Relaxed surfaces of BiPd6Mn3 (C2/m)

Miller indices refer to the conventional cell with roughly a = 9.6 Å, b = 5.8 Å, c = 12.9 Å, beta = 116.3°. A slab's termination, or an adsorbate's site, needn't be the most stable one. Unless it was free, the lattice is the bulk crystal's, which may come from another functional.

A (001) slab with H added as an adsorbate (4 Bi, 1 H, 12 Mn and 24 Pd atoms, net moment 0.1 μB), relaxed in RPBE with the first 32 atoms held:
41
Lattice="5.639 0 0 -2.6429 4.9813 0 0 0 35.9205" pbc="T T F"
Bi 0.857 2.876 5.81
Pd 5.044 0.358 6.265
Pd 2.195 0.393 6.382
Pd 3.678 2.858 6.382
Mn -1.73 4.432 8.529
Pd -0.347 1.929 8.582
Mn 2.486 1.897 8.575
Pd 1.129 4.383 8.582
Pd 1.188 0.978 10.8
Mn 4.013 0.978 10.777
Mn -0.132 3.471 10.784
Pd 2.689 3.474 10.8
Pd 2.754 0.038 12.988
Mn 5.516 0.074 13.019
Mn 1.441 2.525 13.046
Pd 4.253 2.531 12.988
Pd 0.15 1.617 15.281
Pd 1.638 4.091 15.281
Pd 2.919 1.636 15.372
Bi -1.184 4.104 15.61
Bi 4.18 0.878 17.811
Pd 0.077 3.345 18.049
Pd 1.358 0.89 18.14
Pd 2.846 3.365 18.14
Pd -1.257 2.45 20.432
Mn 1.555 2.457 20.375
Mn -2.52 4.907 20.402
Pd 0.242 4.944 20.432
Pd 0.307 1.508 22.62
Mn 3.128 1.51 22.637
Mn -1.017 4.003 22.643
Pd 1.808 4.003 22.62
Pd 1.872 0.59 24.842
Mn 0.511 3.084 24.845
Pd 3.352 3.051 24.842
Mn 4.711 0.558 24.881
Pd -0.686 2.123 27.08
Pd 0.799 4.592 27.08
Pd -2.018 4.606 27.21
Bi 2.135 2.107 27.588
H 4.877 0.458 27.929

A (001) slab with H added as an adsorbate (4 Bi, 1 H, 12 Mn and 24 Pd atoms, net moment 0.1 μB), relaxed in RPBE with the first 32 atoms held:
41
Lattice="5.639 0 0 -2.6429 4.9813 0 0 0 35.9205" pbc="T T F"
Bi 0.857 2.876 5.81
Pd 5.044 0.358 6.265
Pd 2.195 0.393 6.382
Pd 3.678 2.858 6.382
Mn -1.73 4.432 8.529
Pd -0.347 1.929 8.582
Mn 2.486 1.897 8.575
Pd 1.129 4.383 8.582
Pd 1.188 0.978 10.8
Mn 4.013 0.978 10.777
Mn -0.132 3.471 10.784
Pd 2.689 3.474 10.8
Pd 2.754 0.038 12.988
Mn 5.516 0.074 13.019
Mn 1.441 2.525 13.046
Pd 4.253 2.531 12.988
Pd 0.15 1.617 15.281
Pd 1.638 4.091 15.281
Pd 2.919 1.636 15.372
Bi -1.184 4.104 15.61
Bi 4.18 0.878 17.811
Pd 0.077 3.345 18.049
Pd 1.358 0.89 18.14
Pd 2.846 3.365 18.14
Pd -1.257 2.45 20.432
Mn 1.555 2.457 20.375
Mn -2.52 4.907 20.402
Pd 0.242 4.944 20.432
Pd 0.307 1.508 22.62
Mn 3.128 1.51 22.637
Mn -1.017 4.003 22.643
Pd 1.808 4.003 22.62
Pd 1.885 0.593 24.839
Pd 3.355 3.038 24.839
Mn 4.734 0.544 24.874
Mn 0.538 3.068 24.865
Pd -0.664 2.082 27.079
Pd 0.845 4.592 27.079
Pd -2.042 4.62 27.196
Bi 2.161 2.092 27.689
H -0.618 3.763 27.805

A (001) slab (4 Bi, 12 Mn and 24 Pd atoms), relaxed in RPBE with the first 32 atoms held:
40
Lattice="5.639 0 0 -2.6429 4.9813 0 0 0 35.9205" pbc="T T F"
Bi 0.857 2.876 5.81
Pd 5.044 0.358 6.265
Pd 2.195 0.393 6.382
Pd 3.678 2.858 6.382
Mn -1.73 4.432 8.529
Pd -0.347 1.929 8.582
Mn 2.486 1.897 8.575
Pd 1.129 4.383 8.582
Pd 1.188 0.978 10.8
Mn 4.013 0.978 10.777
Mn -0.132 3.471 10.784
Pd 2.689 3.474 10.8
Pd 2.754 0.038 12.988
Mn 5.516 0.074 13.019
Mn 1.441 2.525 13.046
Pd 4.253 2.531 12.988
Pd 0.15 1.617 15.281
Pd 1.638 4.091 15.281
Pd 2.919 1.636 15.372
Bi -1.184 4.104 15.61
Bi 4.18 0.878 17.811
Pd 0.077 3.345 18.049
Pd 1.358 0.89 18.14
Pd 2.846 3.365 18.14
Pd -1.257 2.45 20.432
Mn 1.555 2.457 20.375
Mn -2.52 4.907 20.402
Pd 0.242 4.944 20.432
Pd 0.307 1.508 22.62
Mn 3.128 1.51 22.637
Mn -1.017 4.003 22.643
Pd 1.808 4.003 22.62
Pd 1.869 0.598 24.837
Mn 0.512 3.084 24.845
Pd 3.344 3.05 24.837
Mn 4.724 0.55 24.888
Pd -0.681 2.123 27.037
Pd 0.802 4.588 27.037
Pd -2.048 4.623 27.149
Bi 2.14 2.105 27.625
